Relaxed structures: amorphous B78Si13H9 at 1.985 g/cm³

A learned potential made each cell by melting and quenching, and DFT then relaxed it at 0 K.

A cell of the glass, at a fixed density (B84H10Si14), relaxed in r2SCAN+rVV10:
108
Lattice="10.3133 0 0 0 10.3133 0 0 0 10.3133" pbc="T T T"
B 8.716 4.036 0.101
B 7.331 5.099 0.223
B 8.961 5.795 0.229
B 6.312 2.047 0.316
B 3.509 0.759 0.393
H 3.064 4.18 0.616
B 3.971 5.222 0.607
Si 7.735 0.12 0.681
H 2.43 1.12 0.773
B 6.722 8.074 0.807
B 7.279 3.418 0.947
B 3.55 9.251 0.872
Si 9.746 1.264 1.193
B 4.777 1.712 1.205
B 7.632 6.605 1.196
H 2.51 8.872 1.333
H 0.767 4.607 1.369
B 5.001 8.467 1.465
B 8.945 3.092 1.625
B 9.907 4.728 1.57
H 10.057 7.495 1.719
B 6.181 0.9 1.795
B 9.337 6.536 1.772
B 6.412 9.415 1.926
B 4.656 10.249 1.854
B 6.714 5.046 2.085
B 4.927 5.267 2.126
B 7.604 3.384 2.739
B 4.812 1.681 2.85
B 7.99 6.499 2.953
Si 4.589 7.083 2.963
B 9.267 3.837 3.209
B 9.479 5.57 3.231
B 6.566 1.715 3.26
Si 10.031 0.175 3.496
B 6.789 9.183 3.568
B 7.851 4.882 3.661
Si 3.91 0.115 3.848
Si 4.78 4.349 3.844
Si 1.783 9.362 4.017
B 7.647 7.735 4.134
B 5.331 2.468 4.322
Si 2.507 7.127 4.265
B 8.39 9.42 4.314
B 5.856 7.916 4.458
B 7.027 0.245 4.634
B 7.15 2.13 4.674
B 9.862 3.203 4.737
Si 0.41 6.045 4.807
B 5.482 9.65 4.787
H 2.109 2.485 5.016
B 10.045 1.531 5.128
B 7.695 4.952 5.397
B 8.529 2.433 5.604
B 1.073 2.606 5.612
B 4.711 5.191 5.74
B 8.575 8.269 5.726
B 7.002 7.352 5.791
B 0.365 4.277 5.926
B 5.241 6.876 5.88
B 5.608 2.557 5.976
B 8.095 10.04 6.014
B 8.932 4.046 6.116
B 10.149 7.604 6.081
B 3.537 6.445 6.168
B 5.615 8.559 6.165
B 6.45 5.681 6.294
Si 1.155 9.442 6.296
B 6.339 10.188 6.272
B 0.522 1.037 6.552
B 8.988 1.036 6.691
B 5.66 4.273 6.94
B 2.656 7.57 6.92
B 7.288 8.77 6.921
B 5.605 1.384 7.104
B 1.398 3.602 7.178
B 4.392 7.732 7.204
B 8.212 2.82 7.355
Si 3.254 4.697 7.356
B 0.906 7.726 7.448
B 6.457 2.85 7.46
B 9.983 4.36 7.634
B 2.066 8.774 7.939
B 1.226 1.839 8.022
B 10.111 0.674 8.069
B 5.822 0.148 8.191
H 2.339 1.463 8.249
H 10.171 9.848 8.415
B 8.647 1.536 8.514
B 5.031 8.828 8.531
Si 9.931 6.19 8.555
B 6.828 9.108 8.584
Si 6.296 5.555 8.748
B 5.778 1.774 8.787
B 0.65 3.324 8.776
B 4.747 6.941 8.784
B 9.201 3.207 8.962
B 4.267 5.219 9.104
B 7.233 0.698 9.164
Si 3.328 9.739 9.156
B 10.203 1.791 9.38
B 6.085 7.831 9.515
H 1.279 3.904 9.618
H 2.258 6.663 9.719
B 4.551 2.191 9.948
B 3.436 6.546 9.945
B 4.353 8.069 10.119
B 4.069 3.758 10.152

A cell of the glass, at a fixed density (B83H9Si14), relaxed in r2SCAN+rVV10:
106
Lattice="10.2822 0 0 0 10.2822 0 0 0 10.2822" pbc="T T T"
B 6.151 5.358 0.051
B 4.607 4.55 0.45
Si 0.311 7.416 0.55
B 6.079 7.048 0.59
Si 3.874 9.264 0.637
Si 10.255 1.381 0.711
Si 4.696 2.568 0.718
Si 6.958 2.597 0.963
Si 9.002 5.736 1.239
B 3.536 5.753 1.174
B 1.815 5.961 1.335
B 4.45 7.26 1.266
B 6.046 4.322 1.473
B 6.981 5.862 1.571
H 0.974 3.558 1.669
B 0.759 4.716 1.946
H 7.686 9.507 1.928
B 2.952 8.309 2.023
B 4.439 4.552 2.207
B 1.412 7.639 2.188
H 2.097 0.654 2.314
Si 4.505 0.775 2.319
B 5.876 7.015 2.386
B 7.698 1.784 2.6
B 9.333 1.145 2.655
H 3.859 3.706 2.829
B 4.376 6.192 2.76
B 7.883 10.251 2.844
B 5.948 5.311 2.884
B 9.955 5.21 3.059
B 1.265 5.983 3.056
B 2.71 0.42 3.345
B 6.318 1.03 3.348
B 3.76 9.202 3.267
B 0.489 8.636 3.506
B 2.187 8.941 3.598
B 9.671 9.957 3.701
B 8.811 2.527 3.779
Si 5.539 8.357 3.886
B 9.426 4.043 4.119
B 7.077 2.467 4.244
Si 10.15 6.888 4.239
B 3.763 6.345 4.328
B 6.686 9.891 4.286
B 9.956 1.328 4.365
B 8.264 9.566 4.455
Si 6.336 4.474 4.67
B 2.032 6.413 4.691
Si 1.628 1.166 4.819
B 3.155 7.957 4.819
H 2.718 3.936 4.917
B 1.435 8.133 5.016
B 6.375 1.112 5.151
B 2.938 5.026 5.377
B 9.236 0.144 5.545
B 8.317 1.804 5.472
B 4.744 7.361 5.547
B 4.674 5.482 5.569
H 5.384 1.333 5.783
B 9.381 4.474 5.765
B 7.483 10.186 5.817
B 7.764 5.264 5.904
B 9.165 6.296 5.876
B 3.857 8.588 6.436
B 1.904 5.806 6.498
B 1.221 8.908 6.499
B 1.604 0.4 6.664
B 0.241 5.546 6.681
B 8.687 2.925 6.775
B 10.221 10.01 6.875
B 3.548 5.587 6.99
B 7.887 6.836 6.954
B 5.267 6.03 7.156
B 10.062 3.992 7.261
Si 6.905 8.711 7.275
B 2.745 9.535 7.273
B 5.05 7.81 7.394
B 6.856 5.381 7.47
B 9.557 6.879 7.535
H 6.061 2.971 7.629
B 0.072 8.381 7.764
B 7.114 3.457 7.924
B 0.636 1.01 7.966
B 2.508 6.569 8.031
B 1.781 8.153 8.014
B 10.099 2.487 8.053
B 3.521 8.083 8.238
B 2.362 0.689 8.282
H 3.139 1.583 8.449
B 8.341 2.205 8.358
B 9.951 5.448 8.43
B 8.311 5.882 8.362
Si 8.039 0.122 8.505
B 4.252 6.541 8.479
B 9.95 9.896 8.651
B 0.279 3.958 9.009
B 7.189 4.816 9.13
B 2.528 9.387 9.179
B 0.786 8.746 9.372
B 1.056 0.253 9.545
Si 1.474 5.536 9.506
B 7.792 3.277 9.608
B 9.467 2.774 9.684
B 8.94 4.619 9.786
B 4.642 6.196 10.096
H 6.662 7.895 10.26

A cell of the glass, at a fixed density (B84H10Si14), relaxed in r2SCAN+rVV10:
108
Lattice="10.3133 0 0 0 10.3133 0 0 0 10.3133" pbc="T T T"
B 6.6 5.515 0.055
B 0.53 5.288 0.261
B 8.664 0.108 0.44
B 6.002 1.774 0.413
B 3.397 4.177 0.395
B 2.323 5.857 0.427
B 2.191 2.847 0.656
B 0.534 3.491 0.696
B 5.473 9.183 0.821
B 4.769 0.539 0.926
Si 8.842 3.41 0.972
B 7.721 1.709 1.114
B 7.971 7.326 1.483
B 3.646 5.359 1.611
B 0.893 6.321 1.604
B 8.421 9.12 1.627
Si 5.637 5.521 1.82
B 6.792 8.582 1.924
B 8.672 0.719 2.062
B 0.283 4.638 2.098
Si 9.815 7.656 2.138
B 5.558 1.473 2.172
B 1.467 2.983 2.184
B 3.279 3.697 2.234
B 2.506 6.56 2.204
H 2.878 7.683 2.358
B 5.035 10.019 2.387
B 4.865 3.037 2.703
B 6.744 7.006 2.688
B 7.211 1.084 2.8
B 8.915 4.744 2.917
B 8.349 6.414 3.018
B 7.62 9.721 3.084
B 3.018 5.266 3.25
B 1.364 5.796 3.274
B 1.627 4.088 3.389
Si 9.93 0.749 3.519
B 5.892 4.243 3.462
B 9.375 9.158 3.457
B 1.067 2.36 3.7
B 6.516 8.426 3.72
B 4.9 9.172 3.884
B 7.628 4.105 3.957
Si 6.335 2.32 4.076
B 9.187 7.561 4.176
B 4.976 7.616 4.405
H 2.944 1.896 4.498
B 9.27 4.303 4.538
Si 4.573 5.598 4.462
B 7.492 7.171 4.58
B 8.072 8.912 4.611
B 0.605 3.457 4.882
Si 0.26 6.346 4.868
H 2.097 9.779 4.873
B 4.605 0.104 5.128
B 0.127 1.766 5.077
B 3.544 1.416 5.445
B 4.38 8.826 5.508
B 5.341 1.53 5.647
B 8.068 4 5.658
B 2.917 9.958 5.725
H 0.686 0.984 5.784
B 9.579 3.081 5.817
B 0.364 4.43 6.249
B 7.28 6.63 6.359
Si 7.851 9.67 6.525
Si 4.28 4.785 6.635
B 5.826 10.289 6.554
B 4.223 2.533 6.663
B 0.507 5.939 6.832
B 3.253 8.426 6.79
Si 2.461 6.444 6.852
B 2.778 1.368 7.108
B 7.673 4.978 7.078
H 1.756 1.968 7.217
B 8.592 3.331 7.202
B 5.135 8.699 7.161
B 5.675 1.573 7.375
B 6.008 5.715 7.386
B 8.068 7.847 7.509
B 2.328 9.768 7.467
B 6.317 7.505 7.646
B 9.282 6.268 7.658
H 1.171 9.563 7.678
Si 7.657 1.532 7.891
B 5.029 0.121 8.309
B 4.202 1.81 8.282
B 3.791 9.048 8.309
B 8.664 4.621 8.392
B 3.224 0.394 8.546
H 1.775 4.014 8.742
B 6.421 4.74 8.824
B 9.007 7.418 8.974
B 5.93 6.524 9.107
B 7.352 7.925 9.148
H 9.83 8.218 9.318
B 9.475 5.751 9.501
Si 5.041 3.29 9.682
B 7.351 0.886 9.843
Si 4.586 7.906 9.785
B 5.811 0.113 9.854
B 1.757 4.168 9.924
H 2.641 6.708 9.918
B 8.085 4.833 10.049
B 7.186 9.39 10.121
H 9.705 0.15 10.162
Si 3.149 1.256 10.273
B 8.085 6.614 10.28

A cell of the glass, at a fixed density (B84H10Si14), relaxed in r2SCAN+rVV10:
108
Lattice="10.3133 0 0 0 10.3133 0 0 0 10.3133" pbc="T T T"
B 4.66 7.294 0.043
B 1.451 9.259 0.036
B 4.571 9.184 0.231
B 10.127 1.231 0.257
B 3.047 9.946 0.256
B 2.877 4.845 0.4
B 1.124 4.692 0.486
H 9.704 6.517 0.549
B 7.357 10.209 0.647
B 2.705 1.374 0.715
B 1.908 6.259 0.847
Si 8.302 1.717 0.877
B 7.359 6.648 0.977
B 7.719 8.455 1.232
H 8.178 5.85 1.297
B 1.072 1.522 1.375
B 5.642 6.419 1.393
B 0.317 10.143 1.352
B 5.305 3.249 1.557
B 4.954 8.062 1.594
B 6.088 9.399 1.602
B 1.994 10.274 1.612
B 3.713 4.159 1.687
B 3.728 2.378 1.776
H 2.004 6.643 1.979
Si 0.746 3.379 2.191
B 5.182 4.893 2.167
B 6.632 7.537 2.267
Si 9.224 9.125 2.402
B 5.309 1.846 2.696
Si 8.507 2.896 2.944
Si 3.368 0.047 3.029
B 5.901 0.233 3.015
B 2.706 3.428 2.99
B 4.915 9.013 3.037
B 6.33 3.6 3.053
B 3.768 4.798 3.407
B 3.71 1.918 3.515
B 6.595 6.951 3.873
H 0.438 0.889 3.973
B 8.483 10.119 4.11
B 5.22 4.276 4.191
Si 9.331 7.663 4.203
B 5.267 2.523 4.287
B 6.775 5.194 4.325
B 5.397 8.054 4.4
B 6.886 0.335 4.474
B 8.303 1.65 4.539
B 3.532 3.288 4.543
Si 4.383 6.323 4.61
B 9.869 0.615 4.725
B 7.894 6.42 5.002
B 9.426 9.289 5.337
B 6.566 1.819 5.418
B 6.813 7.854 5.6
B 7.655 9.352 5.629
B 4.937 3.315 5.788
B 5.615 4.865 5.762
B 7.39 5.006 5.948
B 4.96 7.911 6.046
B 7.96 2.515 6.14
H 0.151 2.649 6.097
B 0.118 0.038 6.246
B 6.424 0.228 6.211
B 9.666 1.759 6.173
H 8.119 3.915 6.182
H 1.099 6.021 6.301
H 1.3 10.163 6.338
Si 3.07 3.066 6.533
B 4.654 6.181 6.728
B 7.616 6.59 6.793
Si 4.725 9.691 6.934
B 9.097 9.383 7.012
B 6.848 1.583 7.176
B 6.28 5.447 7.237
B 6.006 7.193 7.277
B 1.496 5.871 7.424
Si 3.247 1.009 7.609
B 8.536 1.907 7.622
B 7.838 0.145 7.701
B 9.702 0.617 7.684
B 3.274 5.899 7.801
B 2.35 4.382 7.899
Si 9.096 7.572 7.957
Si 5.347 1.562 8.527
H 8.712 2.719 8.472
H 9.956 4.326 8.515
B 2.195 7.004 8.489
B 0.498 6.708 8.65
B 0.626 4.87 8.913
B 5.976 7.828 8.888
B 5.404 9.488 8.867
B 0.425 0.704 9.049
Si 5.688 4.687 8.987
B 3.593 4.736 9.148
B 7.125 9.69 9.156
B 2.314 0.585 9.346
B 1.918 3.723 9.532
B 7.551 7.682 9.826
B 1.386 1.99 9.911
B 3.236 6.502 9.851
B 1.571 7.536 9.942
B 6.214 6.451 9.993
B 8.605 9.012 9.959
B 5.853 0.089 10.15
B 10.097 9.812 10.079
Si 6.415 2.807 10.299
B 0.381 6.22 10.308

A cell of the glass, at a fixed density (B83H9Si14), relaxed in r2SCAN+rVV10:
106
Lattice="10.2822 0 0 0 10.2822 0 0 0 10.2822" pbc="T T T"
Si 1.95 1.317 0.007
H 6.269 9.514 0.056
B 1.006 3.271 0.163
Si 8.722 1.715 0.406
Si 0.578 7.839 0.549
B 5.493 1.373 0.617
B 6.541 2.892 0.57
B 4.747 2.912 0.692
B 10.007 4.433 0.729
B 1.644 4.754 0.712
Si 2.53 7.853 1.944
B 7.524 3.271 2.093
B 4.168 3.465 2.154
B 9.163 4.048 2.17
B 2.627 4.527 2.156
B 4.465 5.086 2.198
Si 1.338 1.544 2.267
B 8.948 2.227 2.426
H 7.337 5.866 2.523
Si 5.839 0.901 2.658
B 2.843 2.631 2.74
B 3.245 6.168 2.759
B 7.77 4.842 2.948
H 9.48 9.357 3
B 7.466 1.968 3.358
B 10.135 3.192 3.443
B 4.307 2.386 3.599
B 1.666 3.56 3.585
B 1.81 8.852 3.565
B 6.746 3.618 3.683
B 5.128 4.058 3.695
B 2.064 5.236 3.727
B 4.724 5.979 3.704
B 1.298 0.206 3.774
B 9.257 4.74 3.802
H 5.634 6.749 3.783
B 0.018 9.379 3.876
Si 0.331 6.064 3.978
B 9.142 1.855 4.244
Si 4.641 0.143 4.375
B 0.633 7.881 4.366
B 2.807 2.446 4.484
B 3.22 6.415 4.452
B 7.824 4.444 4.762
B 2.768 9.742 4.802
B 10.268 0.651 4.926
B 7.643 2.655 4.989
B 9.289 3.464 5.041
B 2.359 7.876 4.983
B 1.967 1.088 5.106
B 2.592 4.107 5.135
B 4.213 3.316 5.216
B 4.181 5.085 5.227
H 8.705 8.199 5.432
B 9.797 8.664 5.501
H 7.155 9.457 5.625
B 0.942 7.374 6.002
B 5.464 0.732 6.147
B 6.897 1.901 6.386
H 7.194 7.032 6.4
B 0.924 1.082 6.51
B 10.134 3.889 6.465
B 1.672 4.148 6.536
Si 7.334 5.554 6.46
B 6.906 10.184 6.537
B 2.564 0.294 6.569
B 4.977 2.427 6.566
B 2.298 8.648 6.644
B 9.896 10.186 6.634
B 0.703 5.675 6.781
B 0.246 8.56 7.076
B 4.099 0.969 7.193
B 0.841 2.627 7.227
Si 4.453 5.787 7.185
B 8.408 0.455 7.386
B 9.458 5.11 7.544
B 1.231 9.914 7.476
Si 4.057 8.155 7.726
B 5.422 9.851 7.76
B 7.938 2.156 7.899
B 6.265 2.978 7.859
B 2.255 5.223 7.921
B 9.444 3.168 8.001
B 2.148 3.467 8.032
H 9.942 8.027 7.981
B 6.262 4.786 8.138
B 7.339 9.584 8.149
B 4.479 2.354 8.274
H 7.676 8.449 8.287
B 7.915 5.146 8.408
B 0.491 5.716 8.546
B 4.962 0.849 8.984
B 0.91 2.609 8.957
B 7.981 0.692 9.066
B 9.343 4.847 9.328
B 6.732 1.893 9.394
Si 1.265 9.554 9.439
B 6.358 10.264 9.411
B 3.848 3.402 9.495
B 2.353 4.207 9.506
B 1.928 5.969 9.581
B 9.731 3.178 9.793
Si 2.986 7.844 9.898
B 3.926 1.721 10.007
Si 5.475 4.689 10.267
B 0.301 5.922 10.269

A cell of the glass, at a fixed density (B84H10Si14), relaxed in r2SCAN+rVV10:
108
Lattice="10.3133 0 0 0 10.3133 0 0 0 10.3133" pbc="T T T"
B 5.884 1.207 0.188
B 4.105 9.204 0.192
B 1.422 0.013 0.273
Si 2.676 1.645 0.256
B 2.488 8.733 0.328
H 3.351 6.139 0.469
B 2.37 6.825 0.503
B 9.395 8.777 0.639
Si 6.287 3.094 0.692
B 9.848 7.07 0.68
B 7.777 9.122 0.743
B 6.571 7.9 0.921
B 8.407 6.333 1.034
B 7.019 0.391 1.156
B 6.759 6.202 1.241
B 0.037 10.187 1.313
B 5.142 0.117 1.393
B 1.034 6.446 1.528
B 5.066 8.581 1.456
B 1.758 9.535 1.824
B 9.149 2.769 1.865
B 2.189 7.797 1.982
B 6.604 9.223 2.007
B 7.833 1.477 2.175
H 0.952 5.473 2.214
B 9.532 1.083 2.258
B 2.922 1.933 2.395
Si 0.126 8.187 2.38
B 7.453 3.185 2.457
B 5.531 4.006 2.462
B 7.909 5.765 2.573
B 4.405 0.839 2.779
B 8.751 4.259 2.803
B 2.576 0.267 2.916
B 6.071 5.6 2.871
B 4.358 2.829 3.035
Si 3.991 7.886 3.037
B 8.509 0.821 3.722
B 1.636 1.6 3.744
B 10.17 1.767 3.706
B 7.194 2.004 3.763
B 2.767 3.089 3.795
H 2.209 4.142 3.801
B 3.765 9.742 3.907
B 5.489 1.9 4.039
Si 7.042 9.63 3.982
B 7.686 3.518 4.208
B 7.13 6.144 4.164
B 5.44 6.752 4.335
Si 8.858 7.202 4.279
B 5.211 0.221 4.413
B 9.316 3.991 4.423
B 2.267 0.044 4.64
B 8.74 2.223 4.848
B 4.311 3.069 4.865
B 6.899 7.772 4.862
H 1.393 9.656 5.063
B 7.662 4.874 5.234
Si 2.757 1.841 5.549
B 3.846 0.009 5.556
B 4.877 1.495 5.631
B 9.376 5.108 5.707
B 5.124 5.962 6.009
B 5.602 7.636 5.966
B 4.691 4.305 6.06
H 0.654 7.283 6.14
B 9.885 6.792 6.266
B 6.445 4.826 6.631
H 2.015 2.223 6.775
H 9.018 7.683 6.803
Si 8.372 2.05 6.905
B 8.225 4.512 6.902
Si 4.261 8.92 6.902
H 2.794 8.055 6.986
Si 5.992 1.773 7.296
B 6.103 6.489 7.29
B 9.715 5.395 7.43
H 6.751 9.329 7.411
B 5.497 3.729 7.555
B 3.924 4.238 7.831
B 4.196 6.066 7.756
B 7.159 3.574 7.898
B 9.208 7.141 8.048
B 3.009 7.253 8.004
H 1.676 9.7 8.148
B 8.266 5.618 8.336
B 6.373 9.465 8.544
B 7.382 7.015 8.594
B 5.649 0.668 8.867
B 4.955 4.923 8.889
B 4.618 9.55 8.861
Si 9 1.019 9.044
Si 2.493 3.437 8.96
Si 0.494 4.637 9.026
B 5.516 6.604 8.994
B 1.313 9.201 9.18
B 1.883 7.584 9.281
B 10.266 7.889 9.334
B 7.49 4.073 9.539
B 7.096 8.401 9.61
B 7.272 0.158 9.717
B 7.505 5.78 9.919
B 5.348 8.116 9.87
B 10.227 9.937 9.868
B 4.328 0.605 9.988
Si 9.284 3.138 10.143
B 0.871 6.342 10.1
B 6.035 4.97 10.211
